Relaxed structures: Os(0001) on MgWO4(010) (wolframite structure)

The metal film is strained to fit the substrate, and the learned potential PET-MAD placed it. DFT then relaxed the substrate's upper half and the film's two nearest planes, with the rest of the film rigid.

The interface (12 Mg, 48 O, 40 Os and 12 W atoms), relaxed in r2SCAN+rVV10:
112
Lattice="-4.9106 0 0 0.1146 -14.0048 0 0 0 29.6336" pbc="T T F"
O -1.988 -12.786 5.506
O -0.251 -10.532 5.5
O -2.027 -8.118 5.506
O -0.289 -5.864 5.5
O -2.065 -3.45 5.506
O -0.328 -1.196 5.5
Mg -3.555 -13.993 6.029
Mg -3.593 -9.325 6.029
Mg -3.631 -4.656 6.029
W -1.121 -11.654 6.571
W -1.159 -6.986 6.571
W -1.197 -2.318 6.571
O -4.522 -12.694 7.076
O -2.636 -10.632 7.076
O -4.56 -8.025 7.076
O -2.674 -5.964 7.076
O -4.599 -3.357 7.076
O -2.712 -1.295 7.076
O -2.054 -12.688 8.265
O -0.205 -10.649 8.261
O -2.093 -8.019 8.265
O -0.244 -5.981 8.261
O -2.131 -3.351 8.265
O -0.282 -1.312 8.261
W -3.584 -11.673 8.715
W -3.622 -7.005 8.715
W -3.661 -2.337 8.715
Mg -1.151 -9.337 9.537
Mg -1.189 -4.668 9.537
Mg -1.228 0 9.537
O -4.32 -12.871 9.819
O -2.855 -10.47 9.819
O -4.358 -8.203 9.819
O -2.893 -5.802 9.819
O -4.396 -3.535 9.819
O -2.931 -1.134 9.819
O -1.877 -12.857 11.167
O -0.402 -10.472 11.202
O -1.903 -8.2 11.205
O -0.428 -5.816 11.176
O -1.938 -3.54 11.205
O -0.48 -1.133 11.201
Mg -3.609 -9.335 11.478
Mg -3.649 -4.665 11.465
Mg -3.681 -0.003 11.461
W -1.153 -11.674 12.296
W -1.154 -7.001 12.303
W -1.211 -2.333 12.307
O -4.529 -12.715 12.731
O -2.69 -5.956 12.737
O -2.763 -1.328 12.742
O -2.685 -10.653 12.758
O -4.53 -8.012 12.764
O -4.572 -3.344 12.753
O -2.08 -12.761 13.879
O -0.212 -10.63 13.944
O -0.227 -5.904 13.896
O -2.09 -8.029 13.953
O -2.113 -3.347 13.968
O -0.315 -1.318 13.96
W -3.615 -11.72 14.343
W -3.601 -6.936 14.354
W -3.667 -2.328 14.379
Mg -1.128 -14.002 15.101
Mg -1.174 -4.659 15.115
Mg -1.156 -9.336 15.165
O -4.493 -12.774 15.532
O -2.736 -5.879 15.55
O -2.924 -1.123 15.512
O -2.7 -10.756 15.56
O -4.5 -7.936 15.558
O -4.408 -3.499 15.56
Os -4.756 -12.791 17.673
Os -2.404 -11.313 17.713
Os -4.835 -7.303 17.711
Os -2.467 -5.817 17.682
Os -4.839 -4.272 17.695
Os -2.515 -0.303 17.706
Os 0.054 -9.981 17.799
Os -2.379 -8.615 17.8
Os -2.421 -2.992 17.796
Os -0.013 -1.607 17.798
Os -0.779 -5.799 19.73
Os -3.183 -12.803 19.756
Os -0.745 -11.426 19.768
Os -3.197 -10.007 19.822
Os -0.76 -8.59 19.8
Os -3.237 -7.183 19.794
Os -3.248 -4.417 19.788
Os -0.814 -3.01 19.796
Os -3.272 -1.603 19.825
Os -0.84 -0.175 19.761
Os 0.098 -12.802 21.884
Os -2.369 -11.401 21.884
Os 0.075 -10.001 21.884
Os -2.392 -8.6 21.884
Os 0.052 -7.2 21.884
Os -2.415 -5.799 21.884
Os 0.029 -4.399 21.884
Os -2.438 -2.998 21.884
Os 0.006 -1.598 21.884
Os -2.461 -0.197 21.884
Os -3.176 -12.802 24.039
Os -0.732 -11.401 24.039
Os -3.199 -10.001 24.039
Os -0.755 -8.6 24.039
Os -3.222 -7.2 24.039
Os -0.778 -5.799 24.039
Os -3.245 -4.399 24.039
Os -0.801 -2.998 24.039
Os -3.268 -1.598 24.039
Os -0.824 -0.197 24.039

The substrate's slab alone (12 Mg, 48 O and 12 W atoms), relaxed in r2SCAN+rVV10:
72
Lattice="-4.9106 0 0 0.1146 -14.0048 0 0 0 29.6336" pbc="T T F"
O -1.988 -12.786 5.506
O -0.251 -10.532 5.5
O -2.027 -8.118 5.506
O -0.289 -5.864 5.5
O -2.065 -3.45 5.506
O -0.328 -1.196 5.5
Mg -3.555 -13.993 6.029
Mg -3.593 -9.325 6.029
Mg -3.631 -4.656 6.029
W -1.121 -11.654 6.571
W -1.159 -6.986 6.571
W -1.197 -2.318 6.571
O -4.522 -12.694 7.076
O -2.636 -10.632 7.076
O -4.56 -8.025 7.076
O -2.674 -5.964 7.076
O -4.599 -3.357 7.076
O -2.712 -1.295 7.076
O -2.054 -12.688 8.265
O -0.205 -10.649 8.261
O -2.093 -8.019 8.265
O -0.244 -5.981 8.261
O -2.131 -3.351 8.265
O -0.282 -1.312 8.261
W -3.584 -11.673 8.715
W -3.622 -7.005 8.715
W -3.661 -2.337 8.715
Mg -1.151 -9.337 9.537
Mg -1.189 -4.668 9.537
Mg -1.228 0 9.537
O -4.32 -12.871 9.819
O -2.855 -10.47 9.819
O -4.358 -8.203 9.819
O -2.893 -5.802 9.819
O -4.396 -3.535 9.819
O -2.931 -1.134 9.819
O -1.865 -12.871 11.195
O -0.4 -10.47 11.195
O -1.903 -8.203 11.195
O -0.438 -5.802 11.195
O -1.941 -3.535 11.195
O -0.476 -1.133 11.195
Mg -3.607 -9.337 11.476
Mg -3.645 -4.668 11.476
Mg -3.683 0 11.476
W -1.133 -11.669 12.298
W -1.171 -7.001 12.298
W -1.209 -2.333 12.298
O -4.512 -12.692 12.75
O -2.663 -10.652 12.748
O -4.55 -8.023 12.75
O -2.701 -5.984 12.748
O -4.589 -3.355 12.75
O -2.739 -1.316 12.748
O -2.079 -12.705 13.937
O -0.191 -10.645 13.936
O -2.118 -8.037 13.937
O -0.229 -5.976 13.936
O -2.156 -3.369 13.937
O -0.267 -1.308 13.936
W -3.592 -11.679 14.442
W -3.63 -7.011 14.442
W -3.668 -2.343 14.442
Mg -1.157 -9.343 14.98
Mg -1.195 -4.675 14.98
Mg -1.233 -0.006 14.98
O -4.461 -12.803 15.508
O -2.724 -10.55 15.505
O -4.499 -8.135 15.508
O -2.762 -5.882 15.505
O -4.538 -3.467 15.508
O -2.8 -1.213 15.505

The strained film alone (40 Os atoms), relaxed in r2SCAN+rVV10:
40
Lattice="-4.9106 0 0 0.1146 -14.0048 0 0 0 29.6336" pbc="T T F"
Os -0.916 -12.835 17.874
Os -3.383 -11.434 17.874
Os -0.939 -10.034 17.874
Os -3.406 -8.633 17.874
Os -0.962 -7.233 17.874
Os -3.429 -5.832 17.874
Os -0.985 -4.432 17.874
Os -3.452 -3.031 17.874
Os -1.008 -1.631 17.874
Os -3.475 -0.23 17.874
Os -4.197 -12.837 19.915
Os -1.753 -11.437 19.915
Os -4.219 -10.036 19.915
Os -1.776 -8.636 19.915
Os -4.242 -7.236 19.915
Os -1.798 -5.835 19.915
Os -4.265 -4.434 19.915
Os -1.821 -3.034 19.915
Os -4.288 -1.634 19.915
Os -1.844 -0.233 19.915
Os -0.915 -12.836 22.018
Os -3.381 -11.435 22.018
Os -0.937 -10.035 22.018
Os -3.404 -8.634 22.018
Os -0.96 -7.234 22.018
Os -3.427 -5.833 22.018
Os -0.983 -4.433 22.018
Os -3.45 -3.032 22.018
Os -1.006 -1.632 22.018
Os -3.473 -0.232 22.018
Os -4.188 -12.836 24.173
Os -1.744 -11.435 24.173
Os -4.211 -10.035 24.173
Os -1.767 -8.634 24.173
Os -4.234 -7.234 24.173
Os -1.79 -5.833 24.173
Os -4.257 -4.433 24.173
Os -1.813 -3.032 24.173
Os -4.28 -1.632 24.173
Os -1.836 -0.232 24.173
